Relaxed point defects in ZnCN2 (R-3m)

Each is one defect in a periodic cell, named by the atoms that it adds and removes. Nearby atoms may have rearranged, and its site needn't be the most stable one. Unless it was free, the lattice is the bulk crystal's, which may come from another functional.

One interstitial C atom (C19N36Zn18, charge +4), loosely relaxed in r2SCAN:
73
Lattice="4.8564 8.4116 0 -4.8564 8.4116 0 3.2376 1.8692 9.3343" pbc="T T T"
Zn 3.197 11.177 0.006
Zn 1.597 13.991 0.006
Zn 1.569 8.454 0.054
Zn 0.083 5.594 0.383
N -1.594 4.695 1.022
N -1.605 10.263 1.005
N -0.016 13.05 1.027
N -0.019 1.8 1.06
N -3.277 7.488 1.066
N -0.104 7.509 1.064
N 1.6 10.26 1.103
N 1.62 4.526 1.196
N 2.923 7.276 1.718
C -1.588 10.348 2.224
C 0.014 13.073 2.249
C 0.073 1.892 2.273
C -1.622 4.69 2.269
C -3.199 7.591 2.279
C -0.105 7.557 2.289
C 1.613 10.234 2.323
C 1.654 4.642 2.408
C 3.129 7.367 2.881
N -1.568 10.439 3.448
N -0.095 7.617 3.514
N 5.028 10.404 3.503
N 0.043 13.091 3.477
N 3.22 13.103 3.487
N 1.746 16.097 3.513
N 1.701 4.766 3.64
N 1.625 10.21 3.559
N 3.65 7.66 4.045
Zn 0.463 14.815 4.336
Zn 3.376 9.736 4.397
Zn 1.084 6.408 4.529
Zn -3.048 9.519 4.542
Zn -0.078 9.508 4.539
Zn -1.561 12.218 4.6
Zn 0.038 3.727 4.731
Zn -1.646 6.644 4.728
Zn 1.668 12.174 4.665
C 3.289 7.407 5.441
N 1.924 7.88 5.691
N 3.234 11.217 5.728
N 0.001 11.315 5.691
N 1.669 14.072 5.728
N 1.656 2.793 5.833
N -0.166 5.531 5.786
N 3.409 5.976 5.757
N -1.518 8.514 5.797
N 4.283 8.237 6.1
C 1.651 8.182 6.906
C 0.009 11.264 6.922
C 3.299 5.688 6.99
C -1.608 8.475 7.026
C 3.244 11.174 6.96
C 4.794 13.963 7.013
C 1.607 14.057 6.959
C 6.465 11.117 7.06
C 4.558 8.242 7.31
N 1.415 8.496 8.025
N 3.216 5.402 8.143
N 0.021 11.223 8.144
N 3.245 11.158 8.179
N 1.571 14.016 8.177
N 4.871 13.97 8.231
N 6.433 11.054 8.293
N 3.178 16.836 8.255
N 4.897 8.342 8.465
Zn -1.527 10.325 9.21
Zn 1.591 10.31 9.232
Zn 0.034 13.029 9.299
Zn 3.232 13.044 9.273
Zn 1.677 15.794 9.331

One interstitial C atom (C19N36Zn18, charge +3, atomic moments summing to 0.6 μB), loosely relaxed in r2SCAN:
73
Lattice="4.8564 8.4116 0 -4.8564 8.4116 0 3.2376 1.8692 9.3343" pbc="T T T"
Zn 1.574 13.982 -0.001
Zn 0.079 5.463 0.26
N -1.613 10.239 1.021
N -0.048 13.057 1.035
N -0.024 1.772 1.067
N -1.642 4.659 1.062
N -0.146 7.407 1.066
N -3.294 7.469 1.054
N 1.593 10.189 1.118
N 1.653 4.481 1.234
N 2.92 7.265 1.648
C -1.59 10.331 2.24
C 0.069 1.89 2.278
C -1.617 4.691 2.3
C -0.115 7.51 2.281
C -3.209 7.572 2.268
C 1.642 10.206 2.337
C 0.014 13.065 2.255
C 1.681 4.624 2.438
C 3.129 7.361 2.813
N -0.075 7.617 3.51
N -1.565 10.429 3.463
N 5.031 10.428 3.504
N 0.071 13.07 3.484
N 3.277 13.137 3.523
N 1.742 16.079 3.499
N 1.686 10.224 3.575
N 1.721 4.775 3.67
N 3.646 7.603 3.975
Zn 0.456 14.807 4.365
Zn 1.113 6.427 4.546
Zn -3.063 9.505 4.548
Zn -0.058 9.492 4.524
Zn 3.433 9.764 4.506
Zn -1.56 12.219 4.638
Zn 0.05 3.773 4.722
Zn -1.626 6.637 4.711
Zn 1.678 12.177 4.66
C 3.302 7.443 5.38
N 1.937 7.965 5.629
N 0.007 11.296 5.7
N 1.687 14.08 5.731
N 1.654 2.802 5.817
N -0.127 5.58 5.824
N 3.393 6.025 5.796
N -1.545 8.512 5.789
N 3.245 11.315 5.765
N 4.31 8.33 5.988
C 1.666 8.196 6.864
C 0.006 11.256 6.931
C -1.647 8.474 7.017
C 6.474 11.15 7.045
C 3.235 11.219 6.992
C 4.803 13.979 7.049
C 1.625 14.052 6.962
C 3.392 5.95 7.082
C 4.456 8.101 7.244
N 1.357 8.458 7.982
N 3.247 5.558 8.229
N 3.222 11.149 8.21
N 0.014 11.22 8.154
N 1.589 13.999 8.18
N 3.128 16.84 8.245
N 6.445 11.102 8.277
N 4.849 13.952 8.269
N 4.814 8.338 8.409
Zn -1.546 10.309 9.208
Zn 4.809 10.238 9.324
Zn 1.602 10.262 9.259
Zn 0.024 13.023 9.287
Zn 3.233 13.033 9.309
Zn 6.454 13.029 9.318
Zn 1.596 15.82 9.319

N in place of one Zn atom (C18N37Zn17, charge +1), loosely relaxed in r2SCAN:
72
Lattice="4.8564 8.4116 0 -4.8564 8.4116 0 3.2376 1.8692 9.3343" pbc="T T T"
Zn 3.052 5.29 0.005
Zn -0.029 5.523 0.005
Zn -0.075 11.127 0.035
N -0.41 16.07 0.012
Zn 1.734 13.845 0.189
N 3.591 7.23 0.915
N -1.552 4.504 1.114
N 1.562 4.528 1.132
N -1.704 10.179 1.098
N 1.53 10.204 1.107
N -0.027 13.036 1.102
N -0.086 1.867 1.158
N 0.231 7.336 1.185
N -2.966 7.221 1.285
C 3.548 7.681 2.136
C -1.577 4.606 2.337
C -1.652 10.233 2.322
C 1.593 10.275 2.328
C -0.009 13.153 2.329
C 1.62 4.663 2.352
C 0.154 7.443 2.396
C 4.808 10.343 2.365
C -3.042 7.418 2.477
N 3.349 7.785 3.293
N -1.595 10.295 3.548
N 0.02 13.263 3.547
N 1.666 4.781 3.573
N 0.073 7.538 3.63
N 1.666 10.345 3.552
N 4.834 10.377 3.606
N 3.25 13.112 3.558
N 1.748 15.999 3.712
Zn 1.563 1.068 4.557
Zn -1.554 6.509 4.62
Zn 0.069 9.448 4.6
Zn 0.026 3.78 4.688
Zn 3.251 3.794 4.673
Zn 3.266 9.483 4.726
Zn 1.628 12.212 4.662
Zn 1.555 6.555 4.787
Zn 0.122 14.996 4.773
N 1.669 2.844 5.725
N 3.258 5.777 5.722
N 0.017 11.328 5.659
N -0.034 5.661 5.809
N 1.726 8.472 5.796
N 4.894 8.465 5.777
N 3.241 11.307 5.814
N 1.696 14.084 5.793
N -1.318 8.62 6.071
C 0.013 11.27 6.9
C 6.324 11.252 6.947
C 3.221 5.645 6.952
C 1.638 8.398 7.019
C 4.856 8.385 7.003
C 3.14 11.214 7.03
C 1.636 13.998 7.015
C 4.775 14.074 7.042
C -1.546 8.763 7.219
N -0.013 11.182 8.106
N 6.094 11.258 8.14
N 3.184 5.515 8.167
N 1.539 8.326 8.245
N 4.812 8.316 8.229
N 1.569 13.892 8.233
N 3.039 11.123 8.251
N 4.731 14.061 8.262
N 2.843 17.003 8.422
Zn 4.63 10.271 9.204
Zn 4.7 4.453 9.332
Zn 1.368 10.23 9.274
Zn 6.47 12.903 9.328

N in place of one Zn atom (C18N37Zn17, charge +3), loosely relaxed in r2SCAN:
72
Lattice="4.8564 8.4116 0 -4.8564 8.4116 0 3.2376 1.8692 9.3343" pbc="T T T"
Zn 1.718 3.096 0.042
Zn -3.304 5.76 0
Zn 3.348 5.842 0.012
Zn -1.733 3.076 0.068
Zn 1.583 8.433 0.138
Zn -1.661 8.398 0.185
N -0.049 1.839 0.744
N -1.641 4.813 1.098
N -0.024 7.552 1.118
N -1.684 10.271 1.108
N 1.656 10.353 1.126
N -0.084 13.112 1.073
N 1.5 4.725 1.192
N -3.206 7.464 1.172
N 3.058 7.48 1.225
C 4.85 9.898 1.998
C -1.615 4.744 2.321
C 0.02 7.498 2.347
C -1.658 10.308 2.341
C -0.034 13.078 2.297
C 1.491 4.605 2.405
C 3.136 7.425 2.433
C 1.627 10.332 2.356
C 1.633 15.835 2.383
N 4.872 9.922 3.182
N 0.023 13.038 3.527
N 3.261 13.102 3.545
N 1.512 4.508 3.638
N 0.056 7.446 3.566
N -1.638 10.341 3.573
N 1.598 10.305 3.589
N 1.613 15.816 3.621
N 3.219 7.393 3.672
Zn -1.6 12.208 4.472
Zn 0.026 9.263 4.645
Zn 1.691 12.147 4.584
Zn 1.633 6.542 4.727
Zn 3.23 9.27 4.685
Zn 4.786 12.291 4.723
Zn 0.019 14.917 4.664
Zn 3.221 14.95 4.67
Zn 1.649 17.62 4.651
N -1.578 8.381 5.679
N 3.415 11.153 5.692
N 1.597 13.871 5.748
N 3.227 5.426 5.766
N 0.014 5.655 5.797
N 1.629 8.428 5.808
N 4.875 8.37 5.79
N 1.588 2.537 5.95
N 0.005 11.061 5.958
C -1.59 8.323 6.917
C 3.415 11.196 6.937
C 0.015 5.643 7.024
C 3.227 5.552 6.989
C 4.894 8.396 7.018
C 1.626 8.516 7.031
C 1.598 13.895 6.976
C 1.902 2.628 7.093
C -0.287 11.124 7.107
N 3.256 16.71 8.127
N 3.224 5.691 8.211
N 4.911 8.429 8.248
N 3.401 11.242 8.157
N 1.618 13.941 8.201
N 4.859 14.057 8.248
N 1.618 8.586 8.257
N 6.888 11.208 8.363
N -0.428 11.291 8.375
N 3.229 2.77 9.017
Zn 3.236 7.592 9.331
Zn 3.231 13.118 9.287

N in place of one Zn atom (C18N37Zn17, charge -1), loosely relaxed in r2SCAN:
72
Lattice="4.8564 8.4116 0 -4.8564 8.4116 0 3.2376 1.8692 9.3343" pbc="T T T"
Zn -0.046 5.577 0.003
Zn -0.041 11.193 0.009
N 3.109 7.378 1.028
N -1.649 4.667 1.09
N 1.654 4.749 1.076
N 0.072 7.485 1.075
N -1.662 10.251 1.081
N 1.563 10.251 1.118
N -0.061 13.048 1.119
N -0.031 2.198 1.206
N -3.003 7.299 1.199
N 4.242 8.064 1.288
C -1.626 4.671 2.317
C 1.652 4.712 2.303
C 0.046 7.491 2.303
C 3.462 7.595 2.346
C -1.626 10.275 2.307
C 1.611 10.263 2.343
C -0.016 13.087 2.344
C 0.006 2.03 2.405
C -3.099 7.403 2.404
N 1.643 4.672 3.53
N 0.014 7.492 3.53
N -1.587 10.299 3.53
N 3.248 13.083 3.547
N 3.232 7.474 3.566
N 1.667 10.271 3.569
N 4.888 10.277 3.632
N 0.029 13.134 3.569
N 1.653 15.911 3.632
Zn 1.657 6.557 4.599
Zn 0.054 3.74 4.673
Zn -1.579 6.577 4.68
Zn -3.183 9.378 4.672
Zn 0.001 9.375 4.687
Zn 3.291 9.354 4.677
Zn -1.597 12.131 4.682
Zn 1.625 12.148 4.662
Zn 0.046 14.99 4.672
N 3.278 5.63 5.732
N 1.656 8.423 5.738
N 0.016 11.229 5.715
N 1.679 2.816 5.771
N 0.027 5.62 5.766
N 4.896 8.423 5.769
N -1.574 8.459 5.761
N 3.252 11.242 5.777
N 1.657 14.016 5.776
C 3.246 5.622 6.96
C 1.633 8.405 6.966
C 4.846 8.397 6.991
C 0.036 11.238 6.959
C 3.205 11.227 6.999
C 6.411 11.24 7.004
C 1.613 13.983 6.999
C 4.855 14.014 6.998
C 3.235 16.752 6.995
N 3.215 5.609 8.185
N 1.607 8.39 8.192
N 4.803 8.374 8.215
N 3.156 11.208 8.226
N 0.069 11.254 8.167
N 6.256 11.272 8.208
N 1.566 13.95 8.226
N 4.827 13.995 8.224
N 3.187 16.599 8.197
Zn 4.739 10.299 9.199
Zn 1.584 15.774 9.202
Zn 4.772 4.568 9.309
Zn 1.488 10.257 9.305
Zn 6.467 13.027 9.322
Zn 4.801 15.906 9.321

N in place of one Zn atom (C18N37Zn17, charge -3), loosely relaxed in r2SCAN:
72
Lattice="4.8564 8.4116 0 -4.8564 8.4116 0 3.2376 1.8692 9.3343" pbc="T T T"
Zn -1.584 2.775 0.036
Zn 1.601 2.785 0.022
Zn -0.009 5.647 0.006
Zn -3.252 5.681 0.006
Zn 3.272 5.676 0.001
Zn -1.697 8.44 0.003
Zn 0.003 11.237 0.022
N -1.639 4.7 1.127
N 1.647 4.708 1.085
N -0.011 7.493 1.069
N -1.582 10.303 1.11
N 0.015 2.084 1.172
N -3.054 7.431 1.159
N 3.059 7.431 1.175
N 1.603 10.304 1.17
N 0.015 12.999 1.228
C 1.634 4.699 2.313
C 0.02 7.479 2.298
C -1.597 10.312 2.334
C 0 1.953 2.376
C -3.187 7.457 2.362
C 3.163 7.463 2.377
C 1.607 10.298 2.393
C -0.007 13.041 2.442
C 3.22 13.112 2.355
N 1.621 4.69 3.538
N 0.049 7.472 3.52
N 3.246 7.476 3.618
N -1.619 10.318 3.554
N 1.612 10.287 3.62
N 4.846 10.259 3.613
N 3.224 13.105 3.585
N 1.558 15.878 3.596
N -0.027 13.091 3.675
Zn 0.023 3.709 4.678
Zn 3.231 3.707 4.736
Zn 1.609 6.565 4.669
Zn 4.855 6.566 4.657
Zn -3.178 9.312 4.732
Zn 3.256 9.332 4.659
Zn 1.59 12.135 4.735
Zn -0.098 9.317 4.753
Zn 3.194 14.966 4.785
N 1.638 2.801 5.741
N -1.624 8.318 5.701
N 0.033 5.576 5.801
N 3.208 5.622 5.799
N 1.616 8.433 5.756
N 4.845 8.415 5.796
N -0.029 11.186 5.753
N 3.234 11.225 5.815
N 1.582 13.983 5.828
C 3.221 5.645 7.023
C 1.63 8.42 6.984
C 4.844 8.421 7.021
C -1.622 8.597 6.982
C 3.242 11.217 7.045
C 0.121 11.312 6.979
C 6.349 11.327 6.972
C 4.87 13.991 7.035
C 1.61 13.997 7.058
N -1.619 9.547 7.827
N 3.238 5.665 8.248
N 1.645 8.407 8.205
N 4.842 8.425 8.244
N 0.327 11.474 8.154
N 6.153 11.469 8.151
N 3.249 11.203 8.268
N 1.635 14.022 8.278
N 4.85 14.004 8.257
N 3.235 16.407 8.271
Zn 4.923 10.309 9.333

N in place of one Zn atom (C18N37Zn17, charge +2, atomic moments summing to 0.8 μB), loosely relaxed in r2SCAN:
72
Lattice="4.8564 8.4116 0 -4.8564 8.4116 0 3.2376 1.8692 9.3343" pbc="T T T"
Zn 1.704 3.069 0.018
Zn 3.346 5.832 0.012
Zn -1.722 3.058 0.054
Zn 1.594 8.434 0.13
Zn -1.66 8.389 0.191
N -0.047 1.833 0.741
N -1.633 4.801 1.086
N -0.014 7.548 1.115
N -1.672 10.257 1.094
N 1.645 10.351 1.127
N -0.079 13.114 1.083
N 1.515 4.702 1.189
N -3.184 7.449 1.182
N 3.065 7.477 1.223
C 4.846 9.893 1.991
C -1.611 4.733 2.31
C 0.024 7.485 2.344
C -1.654 10.292 2.329
C -0.031 13.064 2.308
C 1.504 4.59 2.402
C 3.142 7.424 2.43
C 1.617 10.318 2.357
C 1.638 15.825 2.391
N 4.872 9.902 3.178
N 0.024 13.01 3.536
N 3.259 13.091 3.535
N 1.519 4.502 3.637
N 0.053 7.426 3.563
N -1.642 10.324 3.559
N 1.588 10.281 3.588
N 1.605 15.808 3.63
N 3.224 7.389 3.67
Zn -1.602 12.194 4.498
Zn 1.695 12.142 4.588
Zn 1.635 6.537 4.726
Zn 0.024 9.262 4.653
Zn 3.233 9.264 4.69
Zn 4.786 12.294 4.721
Zn 0.018 14.917 4.663
Zn 3.218 14.952 4.677
Zn 1.64 17.618 4.657
N -1.576 8.392 5.679
N 3.407 11.147 5.686
N 3.241 5.438 5.769
N 0.017 5.646 5.802
N 1.628 8.418 5.811
N 4.876 8.372 5.81
N 1.606 13.873 5.752
N 1.591 2.555 5.944
N -0.011 11.078 5.949
C -1.593 8.333 6.919
C 3.422 11.202 6.932
C 0.016 5.644 7.029
C 3.234 5.584 6.989
C 4.895 8.406 7.035
C 1.619 8.524 7.032
C 1.602 13.9 6.981
C 1.878 2.667 7.096
C -0.298 11.152 7.104
N 3.427 11.261 8.15
N 3.247 16.708 8.127
N 3.224 5.737 8.208
N 1.613 13.949 8.205
N 4.911 8.444 8.267
N 1.606 8.609 8.257
N 4.861 14.067 8.253
N -0.431 11.344 8.361
N 6.85 11.295 8.353
N 3.213 2.719 9.025
Zn -0.075 7.629 9.332
Zn 3.241 7.598 9.326
Zn 3.226 13.127 9.295

N in place of one Zn atom (C18N37Zn17, charge -2, atomic moments summing to 0.7 μB), loosely relaxed in r2SCAN:
72
Lattice="4.8564 8.4116 0 -4.8564 8.4116 0 3.2376 1.8692 9.3343" pbc="T T T"
Zn -1.577 2.775 0.038
Zn 1.584 2.778 0.023
Zn -0.005 5.64 0.013
Zn -1.694 8.428 0.003
Zn 1.69 8.432 0.008
Zn 0.009 11.212 0.012
Zn 3.228 5.609 0.09
Zn 1.639 14.023 0.087
N 1.615 4.675 1.113
N -3.075 7.387 1.147
N -0.008 7.487 1.085
N -1.589 10.303 1.094
N 0.01 2.05 1.157
N -1.607 4.678 1.154
N 3.092 7.393 1.153
N 1.607 10.303 1.152
N 0.005 13.04 1.202
C 1.611 4.684 2.34
C 0.008 7.48 2.312
C -1.6 10.311 2.318
C -0.005 1.932 2.362
C -3.193 7.443 2.353
C 3.178 7.445 2.361
C 1.612 10.297 2.375
C -0.005 13.066 2.422
C 3.241 13.098 2.38
N 0.022 7.48 3.539
N -1.618 10.316 3.54
N 1.608 4.692 3.565
N 3.243 7.48 3.6
N 1.619 10.287 3.602
N 4.841 10.251 3.6
N 3.231 13.101 3.61
N 1.569 15.896 3.589
N -0.016 13.098 3.651
Zn 3.227 3.717 4.732
Zn 1.616 6.562 4.664
Zn 4.848 6.572 4.662
Zn -3.22 9.346 4.661
Zn -0.049 9.348 4.681
Zn 3.254 9.333 4.658
Zn 1.596 12.134 4.731
Zn 4.87 12.116 4.686
Zn 3.206 14.96 4.73
N 1.637 2.792 5.735
N -1.614 8.336 5.699
N -0.026 11.189 5.744
N 0.026 5.591 5.83
N 3.22 5.623 5.79
N 1.608 8.423 5.764
N 4.854 8.409 5.802
N 3.231 11.215 5.818
N 1.592 13.996 5.837
C -1.618 8.575 6.947
C 3.227 5.647 7.016
C 1.617 8.412 6.992
C 4.857 8.411 7.027
C 3.241 11.215 7.048
C 0.123 11.319 6.969
C 6.346 11.332 6.963
C 1.621 14.046 7.063
C 4.858 14.046 7.057
N -1.626 9.517 7.907
N 6.166 11.465 8.147
N 3.236 5.668 8.242
N 1.62 8.405 8.216
N 0.304 11.456 8.152
N 3.239 16.511 8.238
N 4.865 8.416 8.252
N 3.249 11.207 8.272
N 1.647 14.092 8.288
N 4.835 14.088 8.284

Zn in place of one N atom (C18N35Zn19, charge +1), loosely relaxed in r2SCAN:
72
Lattice="4.8564 8.4116 0 -4.8564 8.4116 0 3.2376 1.8692 9.3343" pbc="T T T"
Zn 1.544 8.552 0.122
Zn -1.473 13.943 0.069
Zn -0.149 5.607 0.162
N -0.048 1.905 1.008
N 3.181 7.492 1.008
N -1.668 4.679 1.148
N 1.605 4.749 1.077
N -3.292 7.534 1.088
N -1.662 10.327 1.066
N 1.584 10.34 1.123
N 0.03 13.069 1.099
N -0.11 7.57 1.224
C -0.005 1.918 2.236
C 3.185 7.445 2.239
C 1.626 4.691 2.311
C -3.239 7.491 2.309
C -1.592 10.304 2.285
C 1.626 10.293 2.347
C 0.031 13.039 2.322
C -0.052 7.525 2.443
C 3.211 13.073 2.377
N 1.642 4.642 3.535
N 3.186 7.4 3.465
N -1.518 10.28 3.514
N 4.9 10.334 3.463
N 0.042 13.004 3.547
N 1.67 15.861 3.541
N 1.668 10.25 3.571
N 3.233 13.053 3.602
N 0.013 7.474 3.673
Zn -3.101 9.429 4.441
Zn 3.243 9.341 4.543
Zn -0.013 14.812 4.464
Zn 0.018 3.716 4.666
Zn 1.633 6.516 4.672
Zn 0.045 9.325 4.704
Zn -1.603 12.118 4.663
Zn 1.665 12.113 4.711
Zn 3.251 14.936 4.689
N 1.649 2.739 5.725
N 3.288 5.593 5.736
N 0.042 11.184 5.742
N 0.034 5.561 5.78
N -1.663 8.41 5.781
N 1.699 8.385 5.809
N 3.298 11.15 5.792
N 1.614 14.033 5.769
Zn 4.981 8.354 5.906
C 0.021 5.587 7.005
C 3.249 5.632 6.971
C -1.605 8.419 7.006
C 1.635 8.407 7.035
C -0.002 11.214 6.974
C 3.244 11.196 7.019
C 6.454 11.19 6.959
C 1.619 14.002 6.997
C 5.33 8.156 7.83
N 3.207 5.671 8.193
N -0.049 11.248 8.195
N 3.185 11.244 8.245
N 6.397 11.232 8.18
N 1.617 13.984 8.224
N 4.858 14.027 8.235
N 3.295 16.836 8.234
N 1.559 8.431 8.262
N 4.396 8.655 8.35
Zn 1.595 4.697 9.289
Zn 4.825 4.705 9.299
Zn 0.002 7.493 9.318
Zn 1.565 10.305 9.322
Zn 8.062 10.302 9.295
Zn 3.224 13.089 9.277

Zn in place of one N atom (C18N35Zn19, charge +3), loosely relaxed in r2SCAN:
72
Lattice="4.8564 8.4116 0 -4.8564 8.4116 0 3.2376 1.8692 9.3343" pbc="T T T"
Zn 1.613 2.836 0.011
Zn -0.018 11.306 0
Zn -1.575 13.978 0.019
Zn -1.583 2.906 0.073
Zn -0.036 5.606 0.074
Zn 1.602 8.584 0.196
N 3.17 7.449 1.024
N -1.639 4.73 1.122
N -3.269 7.481 1.056
N 0.038 7.484 1.075
N -1.609 10.329 1.075
N 1.589 10.418 1.147
N 0.016 13.146 1.104
N 1.638 4.698 1.155
N 0.014 1.987 1.393
C 3.204 7.338 2.246
C 0.011 7.486 2.314
C -1.6 10.306 2.293
C -0.011 13.018 2.323
C 3.218 13.094 2.345
C 1.566 15.761 2.27
C 1.598 4.63 2.373
C 1.599 10.359 2.364
C 4.872 10.142 2.57
N 3.241 7.235 3.473
N -0.014 7.491 3.538
N -1.595 10.274 3.529
N -0.031 12.884 3.543
N 1.552 15.637 3.499
N 1.578 4.565 3.61
N 1.619 10.296 3.594
N 3.197 13.044 3.572
N 4.868 9.777 3.777
Zn -2.93 9.042 4.244
Zn 2.972 9.057 4.293
Zn -0.015 14.654 4.546
Zn -0.062 4.123 4.675
Zn 1.641 6.485 4.711
Zn 0.011 9.333 4.714
Zn -1.634 12.068 4.681
Zn 1.608 12.095 4.72
Zn 3.213 14.924 4.689
N -1.72 8.418 5.701
N 1.737 8.418 5.732
Zn 4.944 10.132 5.681
N 3.294 5.652 5.803
N 0.001 5.796 5.805
N 0.014 11.155 5.823
N 1.581 14.015 5.765
N 3.364 11.385 5.851
N 1.64 2.934 5.955
C 3.15 16.849 6.937
C 0.006 5.717 7.035
C 3.282 5.652 7.034
C 1.708 8.447 6.967
C 4.862 8.662 6.96
C 1.591 14.049 6.996
C -0.012 11.212 7.05
C 3.288 11.35 7.09
C 1.687 2.95 7.188
N 4.82 8.211 8.038
N 1.648 8.459 8.187
N 1.612 14.078 8.221
N 3.194 16.85 8.155
N 3.26 5.649 8.264
N -0.035 11.27 8.28
N 3.25 11.265 8.303
N 4.864 14.063 8.252
N 6.546 11.335 8.412
Zn -0.003 7.507 9.284
Zn -1.603 10.26 9.312
Zn 1.608 10.302 9.33

Zn in place of one N atom (C18N35Zn19, charge -1), loosely relaxed in r2SCAN:
72
Lattice="4.8564 8.4116 0 -4.8564 8.4116 0 3.2376 1.8692 9.3343" pbc="T T T"
Zn 1.609 8.414 0.006
Zn 1.599 13.926 0.035
Zn -1.511 13.823 0.133
Zn -0.157 5.439 0.195
N -0.082 1.747 0.902
N -1.674 10.204 1.003
N 3.246 7.307 1.064
N -3.33 7.418 1.08
N 1.595 10.173 1.099
N 1.616 4.512 1.165
N -1.687 4.667 1.212
N -0.151 7.511 1.239
N 0.011 12.934 1.21
C -0.082 1.95 2.116
C -1.534 10.337 2.214
C 3.198 7.444 2.283
C -3.223 7.582 2.286
C 1.649 10.298 2.318
C 1.633 4.665 2.385
C -0.056 7.567 2.447
C 0.02 13.137 2.425
C 3.212 13.179 2.429
N 4.811 10.553 3.32
N -1.403 10.473 3.423
N 3.142 7.586 3.497
N 1.7 10.417 3.538
N 1.749 16.17 3.503
N 1.642 4.831 3.599
N 0.039 13.342 3.632
N 0.04 7.613 3.679
N 3.251 13.264 3.654
Zn -3.114 9.726 4.224
Zn 3.309 9.422 4.577
Zn 0.076 3.819 4.728
Zn -1.609 6.706 4.685
Zn 1.618 6.681 4.673
Zn 4.843 6.855 4.693
Zn 0.065 9.488 4.679
Zn 1.659 12.299 4.674
Zn 3.22 3.918 4.86
N 1.7 2.805 5.636
N 0.066 11.365 5.726
N 0.057 5.7 5.837
N 3.262 5.845 5.798
N -1.523 8.518 5.816
N 1.68 8.569 5.825
N 3.258 11.353 5.756
N 1.648 14.221 5.794
Zn 5.232 8.975 6.087
C 6.158 10.642 6.805
C 0.007 11.221 6.948
C 3.23 5.716 7.014
C -1.561 8.37 7.026
C 1.632 8.442 7.042
C 3.206 11.235 6.98
C 1.648 14.055 7.006
C 4.872 14.024 7.051
C 5.171 7.943 7.701
N 6.292 11.02 8.054
N 3.195 5.56 8.231
N -0.064 11.081 8.158
N 3.152 11.119 8.198
N 1.624 13.898 8.228
N 1.574 8.318 8.265
N 4.843 13.931 8.283
N 3.247 16.643 8.252
N 4.516 8.345 8.607
Zn 6.461 12.798 8.991
Zn 7.958 10.17 9.192
Zn 1.568 10.183 9.317
Zn -0.038 12.987 9.277
Zn 3.241 12.978 9.324

Zn in place of one N atom (C18N35Zn19, charge -3), loosely relaxed in r2SCAN:
72
Lattice="4.8564 8.4116 0 -4.8564 8.4116 0 3.2376 1.8692 9.3343" pbc="T T T"
Zn -0.058 5.481 0.042
Zn -1.505 13.807 0.072
N 0.169 1.698 1.029
N 3.329 7.35 1.018
N -3.113 7.373 1.024
N -1.465 4.549 1.12
N 0.134 7.393 1.068
N -1.434 10.157 1.136
N 1.748 10.226 1.132
N 0.162 12.997 1.126
N 1.918 4.326 1.273
C 3.149 7.391 2.231
C 4.74 10.364 2.21
C -3.231 7.4 2.251
C -0.012 7.473 2.288
C -1.565 10.283 2.344
C 1.605 10.271 2.346
C 0.009 13.085 2.346
C 3.209 13.096 2.335
C 1.676 4.547 2.438
N 4.388 10.628 3.336
N 2.984 7.444 3.443
N -0.159 7.552 3.504
N 3.022 13.226 3.532
N 1.51 15.859 3.468
N 1.458 4.755 3.639
N 1.478 10.324 3.57
N -1.701 10.408 3.564
N -0.139 13.179 3.558
Zn 3.093 9.284 4.478
Zn -3.003 9.312 4.601
Zn 3.221 3.887 4.687
Zn -1.641 6.591 4.667
Zn 1.538 6.572 4.657
Zn 4.794 6.757 4.661
Zn -0.008 9.43 4.671
Zn 4.879 12.109 4.68
Zn 1.599 12.276 4.688
N 0.043 11.399 5.744
N -0.014 5.786 5.801
N 3.291 5.873 5.782
N 1.51 8.442 5.757
N -1.428 8.467 5.78
N 3.253 11.567 5.835
N 1.594 14.27 5.792
N 1.72 3.268 5.909
Zn 4.884 9.087 5.886
C 3.266 5.65 6.991
C -1.535 8.338 6.993
C 1.569 8.337 6.969
C 0.028 11.204 6.96
C 3.183 11.366 7.037
C 1.594 14.012 6.997
C 4.842 14.041 7.011
C 1.701 3.007 7.093
C 4.853 8.705 7.684
N 3.226 5.412 8.194
N 1.635 8.245 8.196
N -0.005 10.998 8.167
N 3.174 11.13 8.248
N 1.6 13.748 8.196
N 4.843 13.882 8.234
N 3.23 16.625 8.21
N 6.489 11.128 8.292
N 4.878 7.774 8.478
Zn 1.679 4.578 9.326
Zn 0.047 7.38 9.306
Zn 1.656 10.179 9.281
Zn 4.868 10.279 9.279
Zn 0.031 12.958 9.329
Zn 3.279 12.994 9.325
Zn 3.261 18.577 9.299
